Relaxed point defects in As8S9 (P2/c)

Each is one defect in a periodic cell, named by the atoms that it adds and removes. Nearby atoms may have rearranged, and its site needn't be the most stable one. Unless it was free, the lattice is the bulk crystal's, which may come from another functional.

One interstitial Cu atom (As32CuS36, charge +1), loosely relaxed in r2SCAN+rVV10:
69
Lattice="7.829 0 8.9054 1.9837 9.7436 -8.9626 -1.9837 9.7436 8.9626" pbc="T T T"
As 1.286 12.224 -4.901
S 2.521 6.401 -3.274
As 4.271 9.913 -2.94
S 0.569 8.946 -2.485
S 2.989 11.31 -1.725
As 6.451 10.05 -1.612
As 1.879 5.695 -1.237
As 1.772 15.531 -1.057
As 4.328 12.832 -0.808
As 0.362 7.714 -0.616
As 0.307 17.623 -0.589
S 3.853 8.124 -0.145
S 5.86 11.442 0.076
As 5.406 6.644 0.575
Cu 2.972 14.247 0.559
S 1.571 2.917 1.188
S 1.656 12.654 1.459
S 6.745 8.164 1.559
As 3.284 9.473 1.575
S -0.266 5.53 1.973
S 4.399 15.188 2.046
S -0.281 15.232 2.124
S 4.456 5.501 2.274
S 9.153 10.626 2.432
S 2.072 17.908 2.743
As 5.505 9.546 2.825
S 2.084 8.123 2.913
As 1.078 4.083 3.041
S 7.296 13.266 3.207
As 0.993 13.803 3.309
As 3.337 16.366 3.758
As 3.483 6.684 3.937
As -0.794 12.104 4.119
S 2.816 1.517 4.282
S 2.898 11.357 4.346
S 4.929 17.767 4.521
S 5.008 8.22 4.585
As 8.501 7.38 4.815
As 4.35 3.046 4.918
As 4.389 12.923 5.001
As 6.777 5.683 5.791
S 0.589 6.27 5.864
As 6.777 15.455 5.919
S 5.708 1.621 6.01
S 5.816 11.494 6.007
As 2.413 10.023 6.099
S -1.329 8.948 6.439
S 3.331 4.27 6.541
S 3.409 14.089 6.674
S 8.165 4.274 6.857
S 8.098 14.062 7.093
As 4.641 10.112 7.334
S 1.146 11.399 7.349
S 6.246 6.812 7.657
S 6.208 16.693 7.71
As 2.465 12.915 8.363
S 1.957 8.204 8.749
S 4.039 11.437 9.066
As 3.485 6.669 9.378
As 7.416 2.077 9.508
As 7.511 11.864 9.522
As 5.96 4.156 10.115
As 5.995 13.868 10.141
S 4.829 8.055 10.521
As 1.421 9.532 10.5
S 7.254 10.606 11.352
As 3.598 9.412 11.815
S 5.262 13.143 12.138
As 6.624 7.265 13.86

One interstitial Cu atom (As32CuS36, charge +3), relaxed in r2SCAN+rVV10:
69
Lattice="7.829 0 8.9054 1.9837 9.7436 -8.9626 -1.9837 9.7436 8.9626" pbc="T T T"
As 1.364 12 -4.942
S 2.572 6.53 -3.252
As 4.232 10.081 -2.884
S 0.509 8.908 -2.298
S 0.53 4.215 -2.133
S 2.977 11.569 -1.748
As 6.426 10.22 -1.582
As 2.001 5.669 -1.258
As 1.46 15.54 -1.23
As 4.345 13.106 -0.882
As 0.383 7.568 -0.501
S 3.751 8.34 -0.147
S 5.832 11.684 0.04
As 5.212 6.721 0.471
Cu 2.915 14.961 0.544
S 1.646 2.969 1.171
S 1.735 13.079 1.343
S 6.683 8.098 1.482
As 3.335 9.666 1.631
S 4.234 5.56 2.14
S -0.467 15.384 2.149
S -0.219 5.496 2.167
S 9.235 10.549 2.252
S -0.221 10.764 2.292
S 4.472 14.983 2.303
As 5.581 9.497 2.839
S 2.05 8.319 2.899
S 2.006 17.648 2.9
As 1.129 3.96 3.119
S 7.357 13.081 3.262
As 0.976 14.077 3.266
As 3.367 6.767 3.842
As 3.419 16.28 3.993
As -0.557 12.152 4.058
S 2.831 1.526 4.232
S 2.891 11.339 4.423
S 4.913 17.866 4.54
S 5.01 8.142 4.556
As 4.36 3.098 4.813
As 8.483 7.448 4.91
As 4.44 12.816 5.104
As 6.875 5.597 5.8
S 0.457 6.317 5.801
As 6.615 15.484 5.773
S 5.694 1.719 5.981
S 5.898 11.341 5.985
As 2.463 9.933 6.141
S 3.349 4.417 6.389
S 3.53 13.955 6.837
S 7.874 14.011 6.92
As 4.741 9.938 7.296
S 1.289 11.234 7.533
S 5.978 16.683 7.571
S 6.299 6.602 7.723
As 7.863 17.679 8.184
As 2.654 12.731 8.528
S 1.856 7.44 8.898
S 4.26 11.233 9.092
As 7.511 2.136 9.427
As 7.591 12.09 9.422
As 3.767 6.331 9.661
As 6.025 4.15 10.236
As 5.913 13.89 10.199
As 1.196 9.103 10.403
S 4.818 8.06 10.575
As 3.382 9.404 11.693
S 5.354 12.996 12.174
As 6.507 7.317 13.765
S 6.341 9.009 15.253

One interstitial Cu atom (As32CuS36, charge -1), loosely relaxed in r2SCAN+rVV10:
69
Lattice="7.829 0 8.9054 1.9837 9.7436 -8.9626 -1.9837 9.7436 8.9626" pbc="T T T"
S 1.6 10.531 -6.411
As 1.317 12.193 -4.925
S 2.599 6.361 -3.111
As 4.229 10.079 -2.899
S 0.583 8.868 -2.315
As 6.431 9.994 -1.626
S 3.042 11.461 -1.581
As 1.994 15.613 -1.31
As 1.841 5.62 -1.138
As 0.492 17.61 -0.647
As 0.277 7.593 -0.506
As 4.403 12.888 -0.476
S 3.838 8.13 -0.094
S 5.916 11.32 0.139
As -0.085 1.894 0.63
As 5.425 6.667 0.594
S 1.59 12.841 1.23
S 1.765 2.955 1.286
S 6.724 8.182 1.633
As 3.254 9.477 1.637
S -0.311 5.454 1.92
S -0.438 15.238 2.143
S 4.473 5.486 2.274
S -0.492 10.56 2.337
S 2.197 17.486 2.54
S 4.729 14.889 2.739
S 2.061 8.094 2.938
As 5.458 9.547 2.905
As 1.086 4.122 3.075
S 7.323 13.09 3.055
As 1.024 13.837 3.157
As 3.471 6.641 3.941
As -0.642 12.034 4.027
As 3.468 16.266 3.965
S 2.852 1.69 4.372
S 2.956 11.462 4.355
S 4.946 8.195 4.638
S 4.879 17.955 4.556
As 8.643 7.389 4.911
As 4.429 3.13 5.1
As 4.642 12.738 5.104
S 0.528 6.555 5.574
As 6.836 5.69 5.718
As 6.792 15.559 5.85
S 5.741 1.613 6.094
As 2.137 10.153 6.183
S 5.785 11.141 6.198
S 3.77 14.084 6.74
S 3.479 4.337 6.844
S 8.256 14.161 6.84
S 8.13 4.253 6.854
S 1.104 11.832 7.256
As 4.312 9.91 7.43
S 6.131 6.795 7.57
S 6.333 16.679 7.739
S 1.725 8.539 8.4
As 2.619 13.056 8.364
Cu 4.736 5.248 8.537
S 3.92 11.365 9.117
As 7.513 11.899 9.447
As 3.044 6.367 9.767
As 6.112 3.92 9.979
As 5.903 13.812 10.185
As 1.252 9.433 10.37
S 4.581 7.882 10.476
As 3.47 9.414 11.67
S 5.298 12.981 12.186
As 6.456 7.515 13.75
S 6.399 9.092 15.336

One interstitial Cu atom (As32CuS36, charge -3), relaxed in r2SCAN+rVV10:
69
Lattice="7.829 0 8.9054 1.9837 9.7436 -8.9626 -1.9837 9.7436 8.9626" pbc="T T T"
As 1.184 12.262 -4.887
S 4.158 10.897 -4.574
S 2.568 6.412 -3.151
As 3.919 9.969 -2.582
As 6.323 10.093 -1.789
S 2.929 11.49 -1.289
As 1.944 15.475 -1.276
As 1.841 5.607 -1.2
As 4.453 13.127 -0.742
As 0.197 7.551 -0.61
As 0.52 17.531 -0.613
S 3.72 8.087 -0.054
S 6.003 11.515 -0.073
As 5.381 6.669 0.545
S 1.51 2.941 1.226
S 1.624 12.907 1.309
S 6.698 8.257 1.45
As 3.174 9.476 1.641
S -0.271 5.56 2.017
S 4.263 15.106 2.147
S 4.534 5.483 2.279
S -0.366 10.51 2.349
S 9.013 10.692 2.4
As 5.472 9.623 2.745
S 1.697 17.471 2.935
S 2.097 8.079 3.029
As 1.029 4.086 3.102
S 7.217 13.34 3.182
As 0.914 13.874 3.194
As 3.316 16.312 3.844
As 3.579 6.661 3.969
As -0.642 11.976 4.032
As 3.949 2.526 4.168
S 2.791 11.469 4.422
S 5.107 8.241 4.496
S 4.892 17.851 4.489
As 8.567 7.34 4.841
As 4.29 13.131 5.112
S 5.427 1.519 5.568
S 0.468 6.316 5.564
As 6.832 5.557 5.66
S 5.837 11.519 5.743
As 6.686 15.559 5.899
As 2.458 10.05 6.146
S 3.181 4.177 6.359
S 8.301 8.849 6.487
S -1.276 8.995 6.456
S 8.214 4.162 6.757
S 3.545 13.965 6.932
S 8.079 14.108 6.915
As 4.835 10.006 7.039
S 6.154 6.587 7.53
S 1.315 11.213 7.697
S 6.3 16.752 7.763
S 1.908 7.919 8.513
S 4.528 10.971 9.017
As 2.701 12.272 9.156
As 3.305 6.454 9.412
As 7.333 2.142 9.492
As 7.617 11.867 9.463
As 5.922 4.234 10.116
As 5.875 13.664 10.125
Cu 0.914 8.678 10.314
S 4.786 7.809 10.477
As 2.037 10.65 11.031
S 7.248 15.188 11.025
As 4.033 9.366 11.926
S 5.255 12.797 12.115
As 6.463 7.398 13.782

One interstitial Cu atom (As32CuS36, charge -2, atomic moments summing to 0.5 μB), loosely relaxed in r2SCAN+rVV10:
69
Lattice="7.829 0 8.9054 1.9837 9.7436 -8.9626 -1.9837 9.7436 8.9626" pbc="T T T"
S 1.604 10.508 -6.404
As 1.356 12.187 -4.93
S 2.588 6.408 -3.098
As 4.263 10.174 -2.863
S 0.526 8.866 -2.296
As 6.47 10.116 -1.658
S 3.027 11.406 -1.425
As 2.012 15.601 -1.285
As 1.82 5.64 -1.138
As 0.523 17.627 -0.669
As 0.226 7.584 -0.49
As 4.346 12.846 -0.304
S 3.819 8.145 -0.082
S 5.913 11.316 0.213
As -0.131 1.862 0.622
As 5.403 6.682 0.586
S 1.737 2.922 1.229
S 1.584 12.844 1.303
S 6.73 8.169 1.625
As 3.243 9.489 1.647
S -0.319 5.438 1.896
S -0.446 15.254 2.155
S 4.473 5.49 2.27
S 2.216 17.499 2.518
S 4.734 14.897 2.746
As 5.459 9.532 2.891
As 1.103 4.101 3.028
S 2.064 8.104 2.977
S 7.345 13.086 3.082
As 0.98 13.847 3.211
As 3.47 6.627 3.962
As -0.711 12.048 4.036
As 3.477 16.287 3.961
S 2.876 1.739 4.323
S 2.97 11.47 4.359
S 4.895 17.963 4.54
S 4.956 8.181 4.644
As 8.618 7.408 4.919
As 4.482 3.166 4.955
As 4.643 12.766 5.098
S 0.547 6.486 5.581
As 6.823 5.675 5.705
S 5.782 1.643 5.931
As 6.804 15.542 5.872
As 2.158 10.137 6.177
S 5.792 11.178 6.199
S -1.39 9.06 6.377
S 3.743 14.1 6.735
S 8.142 4.249 6.832
S 3.433 4.194 6.878
S 8.257 14.153 6.89
S 1.107 11.815 7.238
As 4.332 9.932 7.432
S 6.101 6.744 7.568
S 6.353 16.708 7.732
S 1.76 8.539 8.387
As 2.6 13.061 8.356
Cu 4.691 5.194 8.492
S 3.921 11.387 9.115
As 7.527 11.912 9.468
As 3.088 6.356 9.776
As 6.074 3.909 9.972
As 5.915 13.836 10.151
As 1.281 9.442 10.358
S 4.614 7.884 10.471
S 7.307 10.57 11.258
As 3.495 9.416 11.664
S 5.26 12.996 12.129
As 6.489 7.451 13.731

One interstitial Cu atom (As32CuS36, atomic moments summing to 0.6 μB), loosely relaxed in r2SCAN+rVV10:
69
Lattice="7.829 0 8.9054 1.9837 9.7436 -8.9626 -1.9837 9.7436 8.9626" pbc="T T T"
S 1.461 10.544 -6.453
As 1.259 12.202 -4.949
S 2.603 6.388 -3.143
As 4.242 10.081 -2.905
S 0.58 8.906 -2.349
As 6.436 9.971 -1.62
S 3.024 11.439 -1.59
As 1.951 15.491 -1.251
As 1.843 5.627 -1.177
As 0.428 17.489 -0.581
As 0.299 7.614 -0.543
As 4.381 12.838 -0.474
S 3.816 8.115 -0.107
S 5.911 11.297 0.143
As 5.392 6.641 0.585
S 1.582 12.806 1.244
S 1.684 2.923 1.254
S 6.721 8.15 1.593
As 3.239 9.468 1.614
S -0.304 5.473 1.896
S -0.416 15.246 2.119
S 4.452 5.473 2.28
S -0.522 10.567 2.386
S 4.565 15.011 2.592
S 2.153 17.711 2.752
S 2.066 8.09 2.946
As 5.463 9.526 2.855
S 7.27 13.156 3.044
As 1.062 4.112 3.059
As 1.024 13.854 3.149
As 3.478 6.641 3.955
As -0.66 12.075 4.043
As 3.472 16.344 3.997
S 2.928 11.439 4.339
S 2.875 1.712 4.379
S 4.972 8.197 4.61
S 4.963 17.955 4.6
As 8.645 7.418 4.88
As 4.465 3.124 5.125
As 4.546 12.838 5.081
As 6.851 5.687 5.638
S 0.56 6.464 5.668
As 6.81 15.504 5.826
S 5.762 1.597 6.119
As 2.266 10.126 6.086
S 5.798 11.272 6.116
S -1.379 8.997 6.525
S 3.596 14.087 6.726
S 8.131 4.26 6.817
S 3.448 4.315 6.851
S 8.221 14.081 6.851
S 1.112 11.612 7.314
As 4.45 9.968 7.375
S 6.16 6.832 7.479
S 6.298 16.593 7.718
Cu 4.793 5.278 8.418
As 2.547 12.974 8.378
S 1.878 8.321 8.637
S 3.968 11.357 9.087
As 7.623 1.935 9.511
As 7.5 11.867 9.469
As 3.235 6.557 9.708
As 6.068 3.982 9.974
As 5.915 13.812 10.169
As 1.329 9.458 10.472
S 4.712 8.009 10.557
As 3.532 9.489 11.779
S 5.288 13.024 12.177
As 6.527 7.459 13.806
